Relaxed point defects in LaS2 (P21/c)

Each is one defect in a periodic cell, named by the atoms that it adds and removes. Nearby atoms may have rearranged, and its site needn't be the most stable one. Unless it was free, the lattice is the bulk crystal's, which may come from another functional.

One La vacancy (La15S32, charge -3), loosely relaxed in r2SCAN+rVV10:
47
Lattice="-8.2064 0 8.1547 -8.1715 0 -8.2049 -0.0175 -8.2543 8.1798" pbc="T T T"
S -7.068 -1.025 -3.073
La -9.962 -0.851 -3.1
S -9.335 -3.026 -1.091
La -6.4 -2.952 -1.099
S -4.114 -0.664 -0.871
S -12.233 -0.594 -0.934
S -12.257 -3.479 0.831
S -4.068 -3.505 0.843
S -7.155 -5.056 0.86
S -15.273 -1.098 0.95
La -10.027 -5.341 1.049
La -10.031 -1.224 1.026
S -7.096 -1.097 1.023
La -1.786 -1.146 1.059
S -9.324 -7.256 3.021
La -6.331 -3.407 2.986
S -9.271 -3.18 3.042
La -14.604 -3.104 2.987
S -1.143 -3.147 3.045
S -4.113 -5.635 3.217
S -12.337 -5.537 3.198
S -12.243 -1.462 3.217
S -4.148 -1.452 3.204
S -12.293 -6.808 4.905
S -4.056 -6.847 4.917
S -12.209 -2.746 4.898
S -4.087 -2.682 4.929
S -15.308 -5.117 5.052
La -9.997 -5.02 5.12
La -1.897 -5.001 5.141
La -10.038 -0.869 5.133
S -7.089 -0.947 5.107
S -7.084 -4.992 5.195
La -6.369 -7.089 6.953
S -9.283 -7.169 7.104
S -9.335 -3.036 7.123
La -6.398 -2.921 7.119
S -1.127 -7.184 7.162
La -14.585 -7.085 7.222
S -12.313 -4.781 7.286
S -4.116 -4.76 7.303
S -12.238 -7.657 9.009
S -4.126 -7.64 9.009
La -10.071 -5.352 9.22
S -7.114 -5.224 9.195
La -6.394 -7.373 11.185
S -9.31 -7.301 11.21

One S vacancy (La16S31, charge +2), relaxed in r2SCAN+rVV10:
47
Lattice="-8.2064 0 8.1547 -8.1715 0 -8.2049 -0.0175 -8.2543 8.1798" pbc="T T T"
S -7.12 -0.994 -3.076
La -10.053 -0.915 -3.074
S -9.311 -3.072 -1.055
La -6.411 -2.964 -1.112
S -4.078 -0.405 -0.978
S -12.309 -0.578 -0.881
S -12.265 -3.487 0.801
S -4.075 -3.347 0.755
La -9.991 -5.311 1.038
La -10.058 -1.189 1.021
S -15.232 -1.075 0.997
S -7.129 -1.008 0.978
S -7.023 -5.226 1.075
La -1.737 -1.178 1.069
La -6.455 -3.138 2.947
S -9.283 -7.3 3.043
La -14.552 -3.232 2.976
S -9.33 -3.129 3.027
La -6.396 -7.398 3.057
S -1.131 -3.198 3.07
S -12.311 -5.584 3.185
S -4.094 -1.463 3.161
S -12.311 -1.392 3.211
S -4.097 -2.872 4.744
S -12.283 -6.839 4.893
S -12.277 -2.679 4.898
S -6.97 -5.14 4.994
S -15.293 -5.102 5.072
La -10.02 -5.025 5.095
S -7.046 -0.964 5.058
La -9.936 -0.949 5.09
La -1.806 -5.078 5.211
S -4.059 -7.297 5.566
S -9.383 -7.153 7.094
La -6.551 -7.055 7.144
La -14.55 -7.036 7.083
S -9.248 -3.05 7.09
La -6.322 -2.927 7.076
S -1.053 -7.205 7.18
S -12.299 -4.702 7.251
S -4.123 -4.8 7.35
S -12.276 -7.612 8.998
S -4.062 -7.566 9.02
La -10.006 -5.215 9.123
S -7.124 -5.179 9.18
La -6.452 -7.309 11.202
S -9.521 -7.158 11.235

One S vacancy (La16S31, charge +4), loosely relaxed in r2SCAN+rVV10:
47
Lattice="-8.2064 0 8.1547 -8.1715 0 -8.2049 -0.0175 -8.2543 8.1798" pbc="T T T"
S -7.11 -1.013 -3.08
La -10.012 -0.939 -3.074
La -6.421 -3.001 -1.122
S -9.298 -3.067 -1.038
S -4.085 -0.41 -1.004
S -12.283 -0.735 -0.713
S -12.275 -3.342 0.599
S -4.089 -3.337 0.759
La -9.924 -5.285 1.038
S -15.247 -1.078 0.98
S -7.063 -1.029 0.971
S -7.001 -5.238 1.078
La -9.919 -1.117 1.056
La -1.754 -1.131 1.081
La -14.62 -3.21 2.993
S -9.314 -3.133 3.015
La -6.438 -3.14 2.956
La -6.421 -7.394 3.062
S -9.287 -7.281 3.054
S -1.158 -3.19 3.069
S -12.309 -5.612 3.19
S -12.311 -1.473 3.164
S -4.1 -1.428 3.223
S -4.106 -2.817 4.811
S -12.272 -6.766 4.918
S -12.265 -2.678 4.867
S -6.973 -5.154 4.99
S -15.296 -5.122 5.067
La -9.964 -5.034 5.095
S -7.048 -0.96 5.072
La -9.929 -0.947 5.087
La -1.795 -5.079 5.213
S -4.07 -7.309 5.548
La -6.456 -2.996 7.035
S -9.407 -7.173 7.103
La -14.632 -7.089 7.065
La -6.576 -7.093 7.133
S -9.315 -3.035 7.1
S -1.08 -7.2 7.179
S -12.289 -4.765 7.368
S -4.094 -4.804 7.377
S -12.319 -7.556 8.889
S -4.075 -7.53 8.977
La -9.94 -5.184 9.133
S -7.089 -5.161 9.173
La -6.473 -7.312 11.193
S -9.511 -7.146 11.233

One S vacancy (La16S31, charge +3, atomic moments summing to 0.7 μB), loosely relaxed in r2SCAN+rVV10:
47
Lattice="-8.2064 0 8.1547 -8.1715 0 -8.2049 -0.0175 -8.2543 8.1798" pbc="T T T"
S -7.12 -1.008 -3.081
La -10.036 -0.929 -3.077
La -6.411 -2.98 -1.119
S -9.303 -3.069 -1.044
S -4.081 -0.4 -0.986
S -12.3 -0.657 -0.808
S -12.268 -3.436 0.721
S -4.083 -3.348 0.759
La -9.949 -5.299 1.039
S -15.245 -1.073 0.988
La -9.982 -1.149 1.04
S -7.095 -1.02 0.975
S -7.007 -5.236 1.074
La -1.752 -1.154 1.072
S -9.283 -7.293 3.046
La -14.569 -3.218 2.979
S -9.325 -3.13 3.017
La -6.451 -3.143 2.955
La -6.407 -7.395 3.066
S -1.132 -3.188 3.068
S -12.309 -5.598 3.185
S -4.097 -1.455 3.186
S -12.309 -1.41 3.194
S -4.101 -2.863 4.766
S -12.275 -6.812 4.901
S -12.271 -2.676 4.884
S -6.979 -5.147 5
S -15.291 -5.109 5.067
La -10.002 -5.025 5.096
S -7.049 -0.964 5.067
La -9.938 -0.947 5.088
La -1.794 -5.076 5.207
S -4.064 -7.293 5.568
S -9.401 -7.163 7.102
La -14.589 -7.062 7.067
La -6.57 -7.082 7.138
S -9.284 -3.041 7.099
La -6.402 -2.963 7.057
S -1.064 -7.201 7.181
S -12.295 -4.722 7.293
S -4.108 -4.791 7.362
S -12.302 -7.603 8.95
S -4.068 -7.534 9.006
La -9.975 -5.194 9.131
S -7.11 -5.169 9.172
La -6.455 -7.314 11.199
S -9.511 -7.151 11.232

One interstitial La atom (La17S32, charge +3), loosely relaxed in r2SCAN+rVV10:
49
Lattice="-8.2064 0 8.1547 -8.1715 0 -8.2049 -0.0175 -8.2543 8.1798" pbc="T T T"
La -10.017 -0.773 -3.105
S -7.155 -0.964 -2.993
La -6.393 -2.981 -1.047
S -9.454 -2.884 -0.853
S -3.992 -0.55 -0.87
S -12.141 -0.473 -0.943
S -12.692 -4.207 0.732
S -4.078 -3.418 0.786
La -9.149 -0.478 0.82
La -9.984 -5.327 0.921
S -7.07 -5.173 1.02
S -15.009 -1.162 1.005
La -1.768 -1.108 1.037
S -6.622 -1.015 1.022
La -11.763 -1.963 1.362
S -9.405 -2.856 2.851
La -6.456 -7.299 3.032
S -9.3 -7.223 2.978
La -6.307 -3.198 2.989
S -1.097 -3.069 3.046
S -4.123 -5.427 3.132
La -14.647 -3.286 3.076
S -12.281 -5.467 3.214
S -4.064 -1.373 3.232
S -12.537 -1.126 3.788
S -12.203 -6.691 4.942
S -4.05 -6.549 4.928
S -4.032 -2.664 4.896
S -7.126 -5.071 4.963
La -10.001 -4.852 5.019
S -15.242 -5.083 5.141
La -1.692 -4.904 5.12
S -7.013 -0.98 5.114
S -12.367 -2.717 5.167
La -9.93 -0.855 5.171
S -4.162 -5.209 6.646
S -9.256 -6.923 6.935
La -6.406 -3.074 6.981
S -1.008 -7.173 7.142
La -14.523 -7.062 7.113
La -6.309 -7.067 7.051
S -9.257 -3.009 7.127
S -12.288 -4.695 7.237
S -12.127 -7.453 8.968
S -3.977 -7.518 8.986
S -7.241 -5.396 9.249
La -10.044 -5.136 9.176
La -6.249 -7.315 11.291
S -9.284 -7.168 11.333

One interstitial S atom (La16S33, charge +2), loosely relaxed in r2SCAN+rVV10:
49
Lattice="-8.2064 0 8.1547 -8.1715 0 -8.2049 -0.0175 -8.2543 8.1798" pbc="T T T"
La -9.913 -0.877 -3.078
S -7.033 -0.9 -3.074
S -12.518 -0.862 -1.446
S -9.256 -2.963 -1.058
La -6.325 -2.878 -1.087
S -4.088 -0.551 -0.865
S -12.298 -0.592 0.606
S -12.26 -3.427 0.742
S -4.067 -3.48 0.835
La -10.048 -5.279 1.034
S -7.149 -5.105 1.006
S -15.347 -0.987 0.988
S -6.907 -1.01 1.026
La -9.674 -1.166 1.137
La -1.842 -1.125 1.066
La -6.487 -3.167 2.995
La -14.515 -3.146 2.984
S -9.341 -7.22 3.055
La -6.479 -7.248 3.054
S -9.342 -3.149 3.085
S -1.068 -3.103 3.098
S -12.287 -5.465 3.202
S -4.075 -1.456 3.219
S -12.266 -1.345 3.332
S -4.105 -5.277 3.531
S -4.078 -2.873 4.713
S -12.28 -6.812 4.823
S -4.109 -6.698 5
S -12.262 -2.638 5.005
S -7.108 -0.961 5.028
S -7.124 -5.07 5.095
S -15.193 -5.039 5.066
La -10.032 -4.996 5.162
La -1.65 -5.007 5.219
La -9.989 -0.849 5.163
La -14.589 -6.992 7.074
La -6.394 -7.018 7.119
S -9.337 -3.001 7.144
La -6.482 -2.944 7.097
S -9.367 -7.191 7.184
S -1.09 -7.137 7.162
S -12.312 -4.652 7.232
S -4.118 -4.664 7.251
S -4.08 -7.525 9.032
S -12.435 -6.864 9.23
La -9.921 -5.186 9.211
S -7.056 -5.132 9.194
La -6.384 -7.266 11.202
S -9.322 -7.184 11.239

One interstitial S atom (La16S33, charge +4), loosely relaxed in r2SCAN+rVV10:
49
Lattice="-8.2064 0 8.1547 -8.1715 0 -8.2049 -0.0175 -8.2543 8.1798" pbc="T T T"
S -7.144 -1.066 -3.086
La -10.038 -0.903 -3.11
La -6.522 -3 -1.179
S -9.325 -3.172 -0.998
S -12.289 -0.743 -1.019
S -4.07 -0.867 -0.703
S -4.059 -3.054 0.378
S -12.313 -3.525 0.774
La -10.151 -5.343 1.039
La -10.063 -1.189 0.985
S -15.191 -1.128 0.962
S -7.154 -1.082 0.954
La -1.627 -1.141 1.076
S -6.665 -5.265 1.183
S -4.626 -5.254 2.149
La -14.561 -3.296 2.936
S -9.275 -7.268 3.011
S -9.409 -3.191 2.961
S -1.161 -3.228 3.033
La -6.416 -7.55 3.075
La -6.595 -3.031 3.087
S -4.16 -1.423 3.076
S -12.341 -5.605 3.168
S -12.332 -1.451 3.169
S -4.387 -5.343 4.221
S -4.142 -2.644 4.764
S -12.292 -6.901 4.859
S -12.299 -2.677 4.878
S -15.215 -5.158 5.051
S -7.212 -5.148 5.1
La -10.054 -5.038 5.081
La -9.978 -0.954 5.079
S -7.12 -0.967 5.073
S -4.16 -7.164 5.158
La -1.647 -5.109 5.19
La -14.545 -7.19 6.982
S -9.364 -7.212 7.081
La -6.511 -7.14 7.117
S -9.277 -3.037 7.092
La -6.403 -3.021 7.064
S -1.071 -7.199 7.2
S -12.249 -4.591 7.169
S -4.15 -4.835 7.319
S -12.304 -7.641 8.748
S -4.138 -7.722 9.003
La -9.923 -5.255 9.08
S -7.099 -5.238 9.148
La -6.473 -7.356 11.15
S -9.476 -7.212 11.183

One interstitial S atom (La16S33, charge -2), loosely relaxed in r2SCAN+rVV10:
49
Lattice="-8.2064 0 8.1547 -8.1715 0 -8.2049 -0.0175 -8.2543 8.1798" pbc="T T T"
S -7.08 -0.978 -3.069
La -10.032 -0.829 -3.001
S -9.31 -2.984 -1.086
La -6.342 -2.895 -1.085
S -12.337 -0.611 -0.891
S -4.079 -0.643 -0.871
S -12.21 -3.559 0.826
S -4.033 -3.506 0.849
S -8.184 -7.52 0.881
S -7.056 -4.82 0.892
La -9.898 -5.362 0.989
La -10.055 -1.197 1.03
S -7.091 -1.043 0.997
S -15.049 -1.581 1.115
La -1.756 -1.274 1.088
La -6.473 -7.438 2.993
La -14.458 -3.365 3.022
La -6.373 -3.207 3.014
S -1.09 -3.179 3.048
S -9.31 -3.131 3.046
S -12.3 -5.588 3.198
S -4.202 -5.575 3.169
S -12.292 -1.434 3.216
S -4.105 -1.397 3.206
S -9.363 -7.096 3.429
S -12.327 -6.809 4.934
S -4.131 -6.808 4.892
S -12.246 -2.689 4.935
S -4.088 -2.668 4.913
S -15.313 -5.083 5.065
S -7.075 -5.084 5.11
La -1.931 -4.927 5.084
S -7.079 -0.969 5.093
La -10.01 -0.847 5.086
La -10.046 -4.968 5.167
S -1.267 -6.979 6.706
La -14.651 -6.992 7.042
La -6.345 -7.067 7.088
S -9.262 -3.036 7.128
La -6.313 -2.98 7.101
S -9.3 -7.18 7.175
S -12.306 -4.755 7.283
S -4.088 -4.811 7.313
S -4.034 -7.664 9.041
S -12.347 -7.62 9.013
La -10.025 -5.328 9.203
S -7.082 -5.28 9.187
La -6.393 -7.38 11.181
S -9.341 -7.278 11.159

One interstitial S atom (La16S33, charge +1, atomic moments summing to 0.7 μB), loosely relaxed in r2SCAN+rVV10:
49
Lattice="-8.2064 0 8.1547 -8.1715 0 -8.2049 -0.0175 -8.2543 8.1798" pbc="T T T"
La -9.949 -0.851 -3.086
S -7.043 -0.914 -3.063
S -12.483 -0.866 -1.424
S -9.267 -2.966 -1.063
La -6.328 -2.894 -1.088
S -4.087 -0.548 -0.868
S -12.318 -0.587 0.614
S -12.263 -3.455 0.765
S -4.065 -3.451 0.832
La -10.035 -5.273 1.026
S -7.135 -5.099 1.003
S -15.351 -0.99 0.987
S -6.921 -1.009 1.015
La -9.691 -1.179 1.135
La -1.841 -1.125 1.056
La -14.53 -3.163 2.987
La -6.417 -3.174 2.999
La -6.446 -7.26 3.074
S -9.33 -7.206 3.051
S -9.305 -3.149 3.088
S -1.086 -3.096 3.091
S -4.088 -1.381 3.142
S -12.293 -5.467 3.204
S -12.266 -1.409 3.301
S -4.117 -5.345 3.477
S -4.063 -2.724 4.725
S -12.278 -6.782 4.857
S -4.105 -6.74 5.008
S -12.252 -2.664 5
S -7.115 -0.953 5.035
S -7.111 -5.065 5.107
S -15.227 -5.045 5.067
La -10.027 -4.99 5.159
La -1.725 -4.99 5.204
La -10.007 -0.831 5.154
La -14.562 -6.996 7.085
La -6.381 -7.014 7.12
S -9.326 -2.998 7.133
La -6.449 -2.933 7.088
S -9.358 -7.183 7.194
S -1.082 -7.131 7.158
S -12.3 -4.66 7.242
S -4.125 -4.697 7.259
S -4.076 -7.524 9.025
La -9.96 -5.189 9.221
S -7.071 -5.147 9.197
S -12.458 -6.884 9.297
La -6.373 -7.283 11.214
S -9.317 -7.195 11.228

La in place of one S atom (La17S31, charge +1), loosely relaxed in r2SCAN+rVV10:
48
Lattice="-8.2064 0 8.1547 -8.1715 0 -8.2049 -0.0175 -8.2543 8.1798" pbc="T T T"
La -10.1 -1.004 -3.079
S -7.137 -1.119 -3.032
S -12.277 -0.783 -1.215
S -9.268 -3.073 -0.953
La -6.337 -2.977 -1.002
S -4.117 -0.76 -0.756
S -3.848 -3.581 0.614
S -12.266 -3.506 0.803
La -10.366 -1.043 0.93
La -10.046 -5.338 1.038
S -15.204 -1.162 1.002
La -1.759 -1.249 1.026
S -7.232 -0.948 0.956
S -6.989 -5.068 1.22
S -9.353 -7.374 3.015
La -4.554 -4.935 2.95
La -14.507 -3.317 3.007
S -1.153 -3.341 3.037
S -9.697 -3.062 3.005
La -6.52 -7.62 3.127
La -7.065 -2.773 3.076
S -4.198 -1.82 3.131
S -12.273 -5.593 3.19
S -12.407 -1.34 3.317
S -12.256 -6.994 4.825
S -7.013 -5.08 4.875
S -4.035 -3.034 4.862
S -12.322 -2.706 4.945
S -4.016 -6.73 5.047
La -10.037 -5.07 5.075
S -7.15 -0.855 5.138
S -15.13 -5.14 5.162
La -10.16 -0.76 5.181
La -1.592 -5.107 5.329
S -9.222 -7.206 6.979
La -6.222 -7.069 7.046
S -9.193 -3.063 7.009
La -6.228 -2.895 7.039
S -12.189 -4.845 7.111
S -0.973 -7.221 7.29
La -14.284 -7.088 7.259
S -4.068 -4.814 7.293
La -9.745 -5.345 8.99
S -4.094 -7.704 9.095
S -6.948 -5.226 9.131
S -12.291 -7.124 9.577
La -6.406 -7.301 11.187
S -9.339 -7.147 11.244

La in place of one S atom (La17S31, charge +3), loosely relaxed in r2SCAN+rVV10:
48
Lattice="-8.2064 0 8.1547 -8.1715 0 -8.2049 -0.0175 -8.2543 8.1798" pbc="T T T"
S -7.108 -1.122 -3.08
La -10 -0.955 -3.068
S -9.219 -3.085 -0.964
La -6.284 -2.964 -1.021
S -4.105 -0.752 -0.76
S -12.31 -0.535 -0.843
S -3.856 -3.64 0.613
S -12.25 -3.484 0.808
S -15.302 -1.163 1.02
La -10.08 -1.152 1.003
S -7.143 -0.989 0.975
La -10.071 -5.35 1.074
La -1.828 -1.271 1.051
S -6.855 -5.144 1.274
S -9.342 -7.368 3.03
La -14.543 -3.299 3
S -9.63 -3.105 3.043
La -6.495 -7.57 3.081
La -4.274 -4.768 3.1
S -1.302 -3.388 3.082
La -6.985 -2.841 3.104
S -12.297 -5.609 3.192
S -4.253 -1.628 3.199
S -12.386 -1.431 3.238
S -12.276 -6.92 4.863
S -4.037 -6.798 4.894
S -6.944 -5.069 4.894
S -12.314 -2.735 4.911
S -4.155 -2.745 5.014
S -15.173 -5.124 5.121
La -10.026 -5.085 5.082
S -7.191 -0.853 5.16
La -10.19 -0.781 5.158
La -1.576 -5.14 5.389
S -9.163 -7.242 6.977
La -6.189 -7.061 7.001
S -9.252 -3.064 7.007
La -14.556 -7.039 7.144
S -12.222 -4.906 7.114
La -6.372 -2.932 7.12
S -1.073 -7.22 7.296
S -4.074 -4.729 7.293
La -9.708 -5.339 8.917
S -4.102 -7.67 9.076
S -12.281 -7.575 9.059
S -6.942 -5.219 9.115
La -6.423 -7.315 11.177
S -9.432 -7.135 11.164

La in place of one S atom (La17S31, charge +5), loosely relaxed in r2SCAN+rVV10:
48
Lattice="-8.2064 0 8.1547 -8.1715 0 -8.2049 -0.0175 -8.2543 8.1798" pbc="T T T"
S -6.922 -0.955 -3.217
La -9.758 -0.789 -3.097
La -6.123 -2.957 -1.326
S -9.107 -2.901 -1.164
S -4.049 -0.993 -0.969
S -12.145 -0.523 -0.923
S -12.178 -3.279 0.664
La -8.489 -4.656 0.936
S -5.894 -4.884 0.979
S -7.008 -1.328 1.006
La -9.909 -1.084 1
S -15.149 -1.007 0.986
La -11.33 -5.862 1.145
La -1.596 -1.107 1.063
S -9.135 -6.947 2.845
La -14.517 -3.224 2.944
La -6.087 -7.357 3.011
S -1.073 -3.129 2.961
S -9.148 -3.042 3.07
S -12.18 -1.401 3.138
S -3.975 -5.504 3.339
La -6.072 -3.063 3.25
S -3.956 -1.166 3.383
S -12.489 -5.488 3.516
S -12.109 -2.649 4.818
S -3.934 -6.784 4.994
La -9.763 -4.958 5.042
S -3.919 -2.47 5.049
S -15.255 -5.144 5.104
S -6.918 -5.079 5.084
La -1.727 -4.899 5.147
La -9.955 -0.784 5.131
S -12.193 -6.728 5.237
S -7.075 -0.926 5.168
S -12.175 -5.301 6.729
La -6.304 -7.134 7.02
La -14.502 -7.172 7.095
S -9.14 -7.148 7.1
S -4.075 -4.57 7.133
La -6.416 -2.953 7.14
S -9.35 -3.076 7.207
S -1.119 -6.926 7.399
S -4.319 -8.186 9.005
S -12.144 -7.579 8.986
La -9.939 -5.321 9.158
S -6.943 -5.255 9.169
La -6.514 -7.387 11.172
S -9.308 -7.245 11.195

La in place of one S atom (La17S31, charge -1), loosely relaxed in r2SCAN+rVV10:
48
Lattice="-8.2064 0 8.1547 -8.1715 0 -8.2049 -0.0175 -8.2543 8.1798" pbc="T T T"
La -9.925 -0.904 -3.084
S -7.047 -0.978 -3.018
S -12.256 -1.046 -1.293
La -6.268 -2.875 -1.171
S -9.216 -3.12 -1.058
S -4.117 -0.675 -0.758
S -12.271 -3.498 0.84
La -10.129 -1.136 0.944
La -10 -5.28 1.011
S -4.112 -2.887 1.016
S -15.196 -1.094 1.02
S -7.175 -1.011 0.974
La -5.306 -5.161 1.109
La -1.74 -1.103 1.074
S -9.141 -7.23 3.021
La -14.576 -3.269 2.952
S -9.386 -3.152 3
S -12.269 -5.603 3.061
S -1.11 -3.123 3.1
La -6.546 -2.995 3.143
S -12.315 -1.441 3.208
La -6.169 -7.455 3.268
S -4.105 -5.076 3.377
S -4.133 -1.466 3.35
S -12.236 -7.058 4.576
S -12.289 -2.776 4.861
S -15.265 -5.165 4.998
S -4.131 -2.635 4.97
S -7.189 -1.006 5.035
La -10.072 -5.06 5.086
S -7.105 -5.077 5.122
La -1.852 -5.099 5.18
La -10.138 -0.837 5.161
S -4.064 -7.036 5.289
La -14.37 -7.319 6.809
S -12.387 -5.054 6.873
S -9.368 -7.163 7.117
La -6.359 -7.074 7.139
S -9.382 -3.046 7.125
La -6.441 -3.022 7.15
S -0.945 -7.18 7.219
S -4.12 -4.785 7.339
S -4.105 -7.622 9.08
S -12.334 -7.53 9.218
La -10.137 -5.178 9.194
S -7.179 -5.167 9.164
La -6.517 -7.289 11.105
S -9.427 -7.23 11.202

S in place of one La atom (La15S33, charge -1), relaxed in r2SCAN+rVV10:
48
Lattice="-8.2064 0 8.1547 -8.1715 0 -8.2049 -0.0175 -8.2543 8.1798" pbc="T T T"
S -7.187 -1.096 -3.238
La -10.157 -0.896 -2.995
S -9.268 -3.002 -1.145
La -6.31 -2.98 -1.06
S -12.245 -0.584 -0.896
S -4.109 -0.617 -0.889
S -12.221 -3.483 0.794
S -4.053 -3.514 0.823
La -9.971 -5.261 0.939
S -7.132 -5.056 0.853
S -15.307 -1.095 0.921
La -10.004 -1.185 1.033
La -1.784 -1.229 1.007
S -7.063 -1.086 0.982
La -14.526 -3.245 2.866
La -6.363 -3.342 2.971
S -9.3 -3.166 3.011
S -1.097 -3.167 3.009
S -9.068 -7.26 3.208
S -12.162 -5.655 3.164
S -4.121 -5.641 3.176
S -4.104 -1.454 3.176
S -12.297 -1.43 3.191
S -7.067 -7.646 3.8
S -12.205 -6.861 4.915
S -4.054 -6.834 4.884
S -12.262 -2.735 4.859
S -4.097 -2.747 4.872
S -15.221 -5.102 5.029
La -1.845 -5.025 5.074
La -10.049 -0.85 5.102
S -7.081 -0.931 5.076
La -10.025 -4.935 5.164
S -7.122 -4.815 5.226
La -6.352 -6.987 6.905
S -9.249 -7.186 7.073
S -1.111 -7.167 7.137
S -9.335 -3.005 7.114
La -6.361 -2.857 7.096
La -14.584 -7.094 7.193
S -12.291 -4.802 7.28
S -4.081 -4.751 7.256
S -12.241 -7.633 9.042
S -4.051 -7.622 9.016
S -7.072 -5.247 9.129
La -10.046 -5.363 9.212
La -6.357 -7.39 11.161
S -9.285 -7.294 11.192

S in place of one La atom (La15S33, charge -3), loosely relaxed in r2SCAN+rVV10:
48
Lattice="-8.2064 0 8.1547 -8.1715 0 -8.2049 -0.0175 -8.2543 8.1798" pbc="T T T"
S -7.06 -0.961 -3.142
La -9.972 -0.983 -2.975
La -6.242 -2.825 -1.209
S -9.289 -3.029 -1.093
S -12.236 -0.607 -0.894
S -4.051 -0.627 -0.862
S -7.063 -4.749 0.552
S -12.207 -3.512 0.84
S -4 -3.524 0.841
S -15.286 -1.219 0.971
S -7.039 -1.091 1.011
La -9.894 -5.338 1.054
La -1.799 -1.252 1.06
La -9.987 -1.227 1.052
S -7.715 -6.499 2.286
La -6.329 -3.536 2.965
La -14.569 -3.158 2.973
S -9.233 -3.17 3.074
S -1.114 -3.196 3.074
S -9.424 -7.381 3.177
S -4.084 -5.686 3.218
S -12.266 -5.587 3.205
S -12.218 -1.462 3.198
S -4.135 -1.521 3.225
S -12.238 -6.851 4.921
S -4.032 -6.877 4.929
S -12.173 -2.758 4.869
S -4.083 -2.772 4.937
S -15.247 -5.138 5.053
La -1.849 -5.053 5.149
La -9.996 -0.884 5.13
La -9.995 -5.018 5.175
S -7.052 -0.949 5.157
S -7.094 -4.998 5.288
La -6.352 -7.081 6.996
S -9.269 -7.214 7.144
S -9.306 -3.048 7.125
La -6.341 -2.943 7.128
S -1.106 -7.211 7.163
La -14.609 -7.1 7.321
S -12.241 -4.807 7.292
S -4.071 -4.784 7.316
S -4.056 -7.635 9.042
S -12.234 -7.682 9.056
La -10.036 -5.391 9.249
S -7.079 -5.254 9.212
La -6.354 -7.406 11.222
S -9.271 -7.327 11.23

S in place of one La atom (La15S33, charge -5), relaxed in r2SCAN+rVV10:
48
Lattice="-8.2064 0 8.1547 -8.1715 0 -8.2049 -0.0175 -8.2543 8.1798" pbc="T T T"
S -7.186 -1.274 -3.145
La -10.073 -0.908 -3.13
S -9.328 -2.983 -1.082
La -6.362 -2.934 -1.065
S -12.211 -0.584 -0.912
S -4.187 -0.623 -0.943
S -7.267 -5.023 0.652
S -4.053 -3.571 0.842
S -12.212 -3.445 0.859
La -9.947 -1.239 1.032
S -15.327 -1.033 1.03
La -10.092 -5.383 1.061
S -7.079 -1.262 1.082
La -1.913 -1.163 1.07
S -9.611 -7.36 2.969
S -9.263 -3.272 3.026
La -14.598 -3.162 2.991
S -1.127 -3.151 3.014
La -6.304 -3.978 3.069
S -12.378 -5.551 3.205
S -3.71 -5.597 3.185
S -4.218 -1.623 3.208
S -12.214 -1.474 3.2
S -6.586 -6.651 3.501
S -3.719 -6.841 4.839
S -12.331 -6.849 4.885
S -12.188 -2.733 4.896
S -4.105 -2.786 4.978
S -15.238 -5.134 5.063
La -10.088 -5.004 5.119
La -9.964 -0.887 5.133
La -1.714 -4.951 5.172
S -7.06 -0.863 5.195
S -7.335 -4.555 5.579
La -6.359 -7.047 6.145
S -9.238 -7.193 7
S -1.139 -7.198 7.171
La -14.582 -7.094 7.22
S -9.422 -2.948 7.162
S -12.281 -4.819 7.268
S -4.063 -4.703 7.315
La -6.334 -2.779 7.262
S -12.161 -7.646 9.019
S -4.169 -7.643 8.952
La -9.929 -5.348 9.184
S -7.068 -5.186 9.209
La -6.355 -7.491 11.08
S -9.205 -7.38 11.142

S in place of one La atom (La15S33, charge -2, atomic moments summing to 0.6 μB), loosely relaxed in r2SCAN+rVV10:
48
Lattice="-8.2064 0 8.1547 -8.1715 0 -8.2049 -0.0175 -8.2543 8.1798" pbc="T T T"
S -7.062 -0.984 -3.114
La -9.937 -0.955 -3.005
La -6.279 -2.853 -1.184
S -9.277 -3.037 -1.1
S -12.221 -0.621 -0.913
S -4.062 -0.641 -0.855
S -7.16 -4.866 0.66
S -12.231 -3.482 0.838
S -4.055 -3.54 0.85
La -10.047 -5.297 1.013
La -1.81 -1.268 1.04
S -15.308 -1.234 0.964
La -9.985 -1.228 1.044
S -7.047 -1.117 1.028
S -7.379 -6.552 2.356
La -6.324 -3.48 3.022
La -14.577 -3.156 2.981
S -9.247 -3.214 3.044
S -9.248 -7.234 3.071
S -1.116 -3.178 3.07
S -4.106 -5.674 3.225
S -12.243 -5.603 3.194
S -12.223 -1.459 3.203
S -4.107 -1.499 3.215
S -12.187 -6.882 4.895
S -4.04 -6.865 4.936
S -12.196 -2.751 4.878
S -4.056 -2.736 4.932
S -15.237 -5.157 5.079
La -1.85 -5.04 5.123
S -7.068 -0.967 5.132
La -10.019 -0.88 5.14
La -10.013 -4.985 5.184
S -7.111 -4.985 5.309
La -6.351 -7.084 6.999
S -9.274 -7.2 7.137
S -9.331 -3.053 7.137
La -6.362 -2.938 7.127
S -1.109 -7.197 7.2
La -14.583 -7.145 7.266
S -12.293 -4.818 7.297
S -4.08 -4.773 7.306
S -12.235 -7.693 9.036
S -4.058 -7.641 9.047
S -7.087 -5.249 9.212
La -10.053 -5.382 9.255
La -6.363 -7.401 11.206
S -9.289 -7.329 11.228
